Relaxed structures: R-3m Ba3As2O8(01-12) on Pnma CaZrO3(001)

1 cell of Ba3As2O8(01-12) on 1 of CaZrO3(001), with [2-1-10] along [100]; the film is strained by +2.4% and +0.2% in the plane and −0.7% along its normal. The learned potential PET-MAD placed the film on the substrate, for up to three pairs of terminations. DFT then relaxed up to 6 Å on each side of the interface, with the rest of the substrate held and the rest of the film rigid, and the same atoms of each slab alone.

The interface (8 As, 12 Ba, 14 Ca, 74 O and 14 Zr atoms), relaxed in r2SCAN+rVV10:
122
Lattice="5.7655 0 0 0 7.9986 0 0 0 50.4" pbc="T T F"
O 2.029 0.068 6.53
O 2.03 3.935 6.532
O 5.543 6.001 6.721
Ca 3.173 6.002 7.039
Ca 3.115 2.001 7.252
O 5.495 2.001 7.319
Zr 0.277 4.067 7.358
Zr 0.278 7.933 7.357
O 4.092 4.366 8.46
O 4.093 7.634 8.461
O 1.03 4.343 9.163
O 1.03 7.654 9.162
O 2.599 2 9.485
Zr 2.924 0.001 10.092
Zr 2.924 3.998 10.092
Ca 5.446 5.999 10.075
Ca 0.325 2 10.249
O 3.122 5.999 10.705
O 4.588 0.486 11.247
O 4.587 3.514 11.247
O 1.732 0.454 11.811
O 1.732 3.545 11.811
O 0.239 5.999 12.311
Ca 3.185 2 12.833
Zr 0 0 12.908
Zr 0 3.999 12.908
Ca 2.581 5.999 12.983
O 5.527 2 13.505
O 4.034 4.454 14.004
O 4.034 7.544 14.004
O 1.151 4.454 14.597
O 1.151 7.544 14.597
O 2.644 2 15.096
Ca 5.464 5.999 15.619
Zr 2.883 0 15.694
Zr 2.883 3.999 15.694
Ca 0.302 2 15.769
O 3.122 5.999 16.291
O 4.615 0.454 16.79
O 4.615 3.545 16.79
O 1.732 0.454 17.384
O 1.732 3.545 17.384
O 0.239 5.999 17.882
Ca 3.185 2 18.405
Zr 0 0 18.48
Zr 0 3.999 18.48
Ca 2.581 5.999 18.555
O 5.527 2 19.077
O 4.034 4.454 19.576
O 4.034 7.544 19.576
O 1.171 4.474 20.161
O 1.174 7.564 20.175
O 2.643 1.995 20.68
Ca 5.468 6.023 21.196
Zr 2.905 0.013 21.296
Ca 0.342 1.919 21.273
Zr 2.844 3.996 21.282
O 3.154 5.991 21.856
O 4.779 0.311 22.232
O 4.73 3.563 22.154
O 1.807 0.341 23.015
O 1.765 3.643 23.019
O 0.215 5.947 23.681
Zr 5.534 3.908 23.883
Zr 5.637 0.045 24.034
Ca 2.541 6.088 24.042
Ca 2.616 1.989 24.549
O 0.129 2.013 24.582
O 3.901 4.253 24.979
O 3.943 7.79 24.991
O 1.212 7.238 25.904
O 2.085 1.724 26.822
Ba 4.546 6.039 26.785
As 1.633 0.17 27.293
O 0.261 0.08 28.299
Ba 4.341 2.181 28.336
O 0.15 4.402 28.274
O 2.916 7.605 28.261
O 2.998 4.503 28.357
As 1.556 4.263 29.196
O 1.601 2.753 29.961
Ba 4.378 6 30.26
O 1.47 5.506 30.367
O 4.378 0.883 30.754
Ba 1.493 0.323 30.874
O 4.403 3.614 31.274
As 4.382 2.077 31.971
O 0.005 6.59 32.638
O 2.994 6.59 32.636
Ba 1.501 4.247 32.793
O 0.005 1.905 32.951
O 2.993 1.903 32.951
As 4.382 6.42 33.618
O 4.381 4.914 34.377
Ba 1.5 0.18 34.645
O 4.379 7.619 34.821
O 1.501 3.05 35.24
Ba 4.382 2.487 35.418
O 1.496 5.756 35.695
As 1.499 4.246 36.446
O 0.111 0.761 37.112
O 2.888 0.761 37.113
Ba 4.384 6.417 37.268
O 0.11 4.073 37.426
O 2.888 4.075 37.426
As 1.499 0.591 38.093
O 1.499 7.066 38.816
Ba 4.385 2.377 39.182
O 1.495 1.798 39.293
Ba 1.5 4.679 39.83
O 4.382 5.225 39.755
O 4.377 7.953 40.191
As 4.383 6.44 40.961
Ba 1.507 0.583 41.67
O 0.027 3.008 41.673
O 2.972 3.008 41.666
O 0.068 6.257 41.83
O 2.932 6.253 41.831
As 4.38 2.76 42.654
O 4.377 1.157 43.114
Ba 1.501 4.609 43.34
O 4.374 3.949 43.852

The strained slab of R-3m Ba3As2O8(01-12) alone (8 As, 12 Ba and 32 O atoms), relaxed in r2SCAN+rVV10:
52
Lattice="5.7655 0 0 0 7.9986 0 0 0 30.72" pbc="T T F"
O 1.731 6.763 6.531
Ba 4.426 6.096 7.046
O 2.064 1.506 7.215
As 1.688 7.956 7.718
O 0.04 4.433 8.548
O 0.165 7.862 8.528
O 2.936 4.481 8.594
Ba 4.25 2.117 8.768
O 2.933 7.589 8.873
As 1.479 4.259 9.437
O 1.514 2.729 10.172
Ba 4.348 5.979 10.585
O 1.426 5.453 10.659
O 4.369 0.856 11.125
Ba 1.469 0.297 11.209
O 4.354 3.588 11.592
As 4.36 2.068 12.317
O 2.972 6.581 12.983
O 5.749 6.581 12.984
Ba 1.479 4.238 13.139
O 2.971 1.894 13.297
O 5.749 1.896 13.298
As 4.359 6.411 13.964
O 4.359 4.905 14.723
Ba 1.478 0.171 14.991
O 4.356 7.61 15.167
O 1.479 3.041 15.586
Ba 4.359 2.478 15.765
O 1.473 5.747 16.041
As 1.477 4.237 16.793
O 0.089 0.752 17.458
O 2.866 0.752 17.46
Ba 4.361 6.408 17.614
O 0.088 4.064 17.773
O 2.866 4.066 17.773
As 1.477 0.582 18.439
O 1.477 7.057 19.162
Ba 4.363 2.368 19.528
O 1.473 1.789 19.64
O 4.36 5.216 20.102
Ba 1.478 4.67 20.176
O 4.354 7.944 20.537
As 4.36 6.431 21.307
Ba 1.484 0.574 22.016
O 0.004 2.999 22.02
O 2.95 2.999 22.013
O 0.046 6.248 22.177
O 2.91 6.245 22.178
As 4.358 2.751 23.001
O 4.355 1.148 23.46
Ba 1.479 4.6 23.686
O 4.352 3.94 24.199
